Relaxed crystal structures

KPtF3 (Pm-3m), relaxed in r2SCAN:
{"group": "Pm-3m", "cell": {"a": 4.344}, "sites": [["K", "1b", 0.5, 0.5, 0.5], ["Pt", "1a", 0, 0, 0], ["F", "3d", 0.5, 0, 0]]}
